Relaxed point defects in GaBBeSiN4 (I-4)

Each is one defect in a periodic cell, named by the atoms that it adds and removes. Nearby atoms may have rearranged, and its site needn't be the most stable one. Unless it was free, the lattice is the bulk crystal's, which may come from another functional.

One interstitial Na atom (B12Be12Ga12N48NaSi12, charge +1), loosely relaxed in r2SCAN:
97
Lattice="-6.1405 -6.1405 -3.9648 6.1405 -6.1405 -3.9648 4.0937 -4.0937 7.9296" pbc="T T T"
N 1.16 -11.132 -6.928
Be -0.009 -10.232 -5.956
N -3.15 -9.058 -5.038
N 0.886 -9.077 -4.974
N 0.923 -13.092 -4.897
Ga 2.037 -10.236 -3.976
B -0.009 -8.208 -3.986
B 3.99 -8.141 -3.992
Ga -2.064 -6.163 -3.969
B -0.002 -12.206 -3.898
N 3.214 -13.17 -2.974
N -0.89 -9.085 -2.971
N 3.213 -9.079 -2.962
N -3.232 -7.312 -2.971
N 0.875 -7.333 -3.01
N -0.878 -5.015 -2.97
N 3.171 -4.937 -3
N 0.864 -11.35 -2.943
N 4.858 -7.117 -2.925
Be 2.027 -12.285 -1.98
Si -0.024 -10.215 -1.962
Be -2.063 -8.197 -1.984
Be 2.032 -8.198 -1.982
Si -0.006 -6.212 -2.038
Si -4.092 -6.142 -2.002
Si 3.995 -6.025 -1.955
Be -2.067 -4.103 -1.991
Be 2.059 -4.067 -2.035
Si 4.023 -10.26 -1.937
Be 5.725 -7.68 -1.359
N 1.217 -5.39 -1.105
N 2.931 -15.196 -1.007
N -1.16 -11.111 -0.986
N 2.91 -11.122 -0.972
N 1.133 -9.351 -0.982
N -1.152 -7.016 -0.995
N 2.939 -7.036 -0.989
N -2.953 -5.268 -1
N 5.218 -5.243 -0.974
N -1.156 -2.924 -0.987
N 5.157 -9.302 -0.903
Ga 0.084 -4.305 -0.213
Ga 4.085 -16.352 -0.002
B 2.041 -14.31 -0.022
Ga 4.1 -12.288 -0.006
B 2.001 -10.236 0.022
B 6.128 -10.214 0.026
Ga -0.021 -8.189 0.016
B 2.065 -6.193 0.007
B -2.059 -6.135 -0.004
Ga 4.055 -4.077 0.021
B 2.09 -2.111 -0.049
Ga 3.972 -8.181 0.124
N 1.422 -3.18 0.772
N 2.931 -13.432 0.967
N 1.152 -11.134 0.995
N 5.254 -11.128 0.997
N 2.86 -9.356 1.045
N -1.188 -9.342 1.002
N 7.008 -9.331 0.999
N 1.155 -7.042 1.004
N 5.267 -7.037 0.995
N 2.961 -5.328 1.005
N -1.167 -5.201 0.991
Na -0.441 -2.736 1.087
Si 2.071 -12.276 1.945
Si 6.117 -12.289 1.968
Be -0.024 -10.246 1.994
Be 4.078 -10.243 1.997
Be 8.184 -10.225 1.973
Si -2.056 -8.183 1.978
Si 2.001 -8.189 2.021
Si 6.14 -8.186 1.988
Be 4.087 -6.154 1.998
Be -0.009 -6.126 1.99
Si 2.083 -4.145 1.959
N 3.195 -11.412 2.96
N 7.256 -11.399 2.956
N 0.868 -9.073 2.991
N 4.976 -9.052 2.96
N -0.904 -7.313 2.963
N 3.172 -7.323 2.984
N 7.28 -7.301 2.96
N 0.874 -4.94 2.963
N 3.194 -3.233 2.966
Ga 6.112 -10.223 3.952
B -0.015 -8.191 3.969
B 4.074 -8.191 3.969
Ga 2.024 -6.128 3.964
Ga 6.123 -6.143 3.97
B 4.081 -4.097 3.971
Ga 2.057 -2.067 3.961
N 0.862 -7.29 4.958
N 4.943 -7.291 4.963
N 3.201 -4.991 4.963
Si 4.075 -6.137 5.946
N 5.221 -5.286 6.948

One interstitial Na atom (B12Be12Ga12N48NaSi12, charge -1), loosely relaxed in r2SCAN:
97
Lattice="-6.1405 -6.1405 -3.9648 6.1405 -6.1405 -3.9648 4.0937 -4.0937 7.9296" pbc="T T T"
N 1.185 -11.132 -6.939
Be -0.007 -10.229 -5.959
N 0.935 -13.136 -4.978
N 0.876 -9.029 -4.976
Ga 2.114 -10.34 -4.073
B -0.16 -8.05 -4.104
Ga -2.042 -10.235 -3.987
B 4.112 -8.201 -3.988
Ga 6.142 -6.15 -3.953
N 0.529 -6.927 -3.27
N 3.316 -9.174 -3.093
N 3.233 -13.177 -2.976
N 0.884 -11.368 -2.993
N -0.868 -9.062 -2.983
N -3.195 -7.293 -3.011
N 4.969 -7.299 -2.957
N 3.217 -4.98 -2.996
N -0.968 -4.865 -3.003
Na 1.402 -8.542 -2.847
Be 2.081 -12.288 -1.97
Si -0.031 -10.277 -1.976
Be -2.038 -8.172 -1.993
Be 6.207 -8.201 -1.974
Si -4.066 -6.158 -2.023
Si 4.079 -6.135 -1.99
Si -0.089 -6.022 -2.022
Be 2.021 -4.099 -1.995
Be -2.053 -4.038 -2.014
Si 4.097 -10.11 -1.822
Be 2.698 -8.526 -1.426
N -2.896 -5.307 -1.052
N 2.965 -15.205 -0.997
N 2.936 -11.178 -0.958
N 1.158 -9.417 -0.952
N 5.516 -9.39 -0.985
N -1.139 -6.995 -1.006
N 2.918 -6.92 -1.012
N 5.254 -5.252 -1.024
N 1.096 -5.223 -1.019
N -1.129 -2.895 -1.023
N 2.928 -2.945 -1.018
B 2.051 -14.33 -0.023
Ga 4.111 -12.292 0.006
B 2.047 -10.291 0.038
B 6.258 -10.251 -0.009
B -2.055 -10.224 -0.009
Ga 4.164 -8.364 -0.039
Ga -4.08 -8.181 -0.007
Ga 0.015 -8.169 -0.028
B -2.015 -6.13 0.029
B 2.028 -6.115 -0.039
B 6.141 -6.14 -0.036
Ga -0.043 -4.081 0.036
B 2.055 -2.057 -0.023
N 5.272 -7.042 0.934
N 2.912 -13.446 0.975
N 1.11 -11.164 0.979
N 5.288 -11.119 0.987
N -1.171 -9.325 0.972
N 7.078 -9.345 1.021
N 1.174 -7.03 0.969
N -1.174 -5.229 1.048
N 2.918 -5.225 0.963
N 1.198 -2.941 0.971
N 2.891 -9.381 1.075
Si 1.978 -12.32 1.917
Si 6.146 -8.175 1.934
Be 4.07 -6.157 1.916
Si 6.137 -12.26 1.977
Be -0.014 -10.228 1.967
Be 4.074 -10.213 1.964
Be 8.206 -10.225 1.996
Si -2.036 -8.182 1.976
Si 2.045 -8.175 1.963
Be 0.005 -6.129 1.978
Si 2.057 -4.097 1.97
N 3.078 -11.405 2.849
N 0.874 -9.034 2.948
N 4.979 -9.002 2.91
N 3.195 -7.286 2.929
N 7.291 -7.316 2.936
N 4.963 -4.983 2.947
N 7.278 -11.393 2.98
N -0.895 -7.313 2.969
N 0.974 -5.022 2.975
N 3.201 -3.211 2.955
Ga 2.04 -10.192 3.915
Ga 6.114 -10.161 3.92
B 4.071 -8.146 3.922
Ga 6.122 -6.162 3.918
B -0.004 -8.177 3.953
Ga 2.078 -6.162 3.973
N 4.965 -7.278 4.93
N 0.859 -7.27 4.961
N 3.234 -4.985 4.959
Si 4.112 -6.133 5.934
N 5.248 -5.26 6.928

One interstitial Na atom (B12Be12Ga12N48NaSi12, atomic moments summing to 0.7 μB), loosely relaxed in r2SCAN:
97
Lattice="-6.1405 -6.1405 -3.9648 6.1405 -6.1405 -3.9648 4.0937 -4.0937 7.9296" pbc="T T T"
N 1.184 -11.131 -6.942
Be -0.004 -10.232 -5.958
N 0.925 -13.142 -4.977
N 0.883 -9.033 -4.976
Ga 2.114 -10.345 -4.07
B -0.16 -8.044 -4.106
B 0.011 -12.271 -3.995
Ga -2.044 -10.23 -3.988
B 4.125 -8.198 -3.969
Ga -6.135 -6.143 -3.965
N 0.534 -6.929 -3.272
N 3.232 -13.177 -2.982
N 0.892 -11.364 -2.989
N 3.335 -9.181 -3.017
N -0.868 -9.059 -2.988
N -3.201 -7.294 -3.01
N 4.977 -7.296 -2.963
N 3.217 -4.991 -2.986
N -0.965 -4.865 -2.998
Na 1.414 -8.543 -2.871
Be 2.078 -12.288 -1.977
Si -0.034 -10.271 -1.983
Be -2.042 -8.175 -1.999
Be 6.181 -8.191 -1.986
Si -4.073 -6.16 -2.025
Si 4.095 -6.138 -1.995
Si -0.085 -6.029 -2.027
Be 2.029 -4.101 -1.997
Be -2.054 -4.038 -2.018
Si 4.148 -10.235 -1.907
Be 2.656 -8.556 -1.411
N -2.898 -5.306 -1.052
N 2.959 -15.203 -1.001
N 2.959 -11.155 -0.971
N 1.162 -9.41 -0.961
N 5.389 -9.381 -0.986
N -1.14 -7.003 -1.016
N 2.964 -6.982 -0.986
N 1.125 -5.253 -1.026
N 5.253 -5.255 -1.017
N -1.134 -2.902 -1.011
N 2.925 -2.942 -1.017
B 2.055 -14.332 -0.016
Ga 4.112 -12.3 0.017
B 2.048 -10.285 0.031
B -2.057 -10.221 -0.008
B 6.208 -10.243 0.001
Ga 4.183 -8.267 0.029
Ga -4.081 -8.184 -0.01
Ga 0.009 -8.17 -0.027
B -2.016 -6.152 0.002
B 2.039 -6.13 -0.023
Ga -0.01 -4.088 0.005
B 2.05 -2.052 -0.024
N 2.912 -13.446 0.979
N 1.125 -11.155 0.971
N 5.281 -11.118 0.993
N 2.905 -9.354 1.028
N -1.171 -9.325 0.971
N 7.052 -9.337 1.008
N 1.177 -7.034 0.968
N 5.294 -7.017 0.965
N -1.147 -5.259 1.011
N 2.918 -5.228 0.967
N 1.186 -2.942 0.978
Si 1.978 -12.316 1.92
Be 4.075 -6.136 1.94
Si 6.141 -12.262 1.98
Be -0.012 -10.227 1.964
Be 4.078 -10.212 1.958
Be 8.201 -10.227 1.992
Si -2.038 -8.183 1.974
Si 2.042 -8.173 1.967
Si 6.157 -8.167 1.956
Be 0.016 -6.145 1.974
Si 2.054 -4.092 1.969
N 3.081 -11.394 2.843
N 0.88 -9.038 2.944
N 4.976 -8.994 2.91
N 3.188 -7.278 2.931
N 7.276 -11.405 2.998
N -0.894 -7.312 2.965
N 7.301 -7.31 2.95
N 0.938 -4.989 2.968
N 4.968 -4.974 2.951
N 3.199 -3.212 2.954
Ga 2.038 -10.193 3.924
Ga 6.112 -10.158 3.917
B 4.067 -8.14 3.928
Ga 6.121 -6.156 3.927
B -0.002 -8.177 3.952
Ga 2.06 -6.142 3.966
N 4.962 -7.277 4.935
N 0.859 -7.266 4.955
N 3.225 -4.983 4.958
Si 4.103 -6.132 5.934
N 5.246 -5.26 6.923
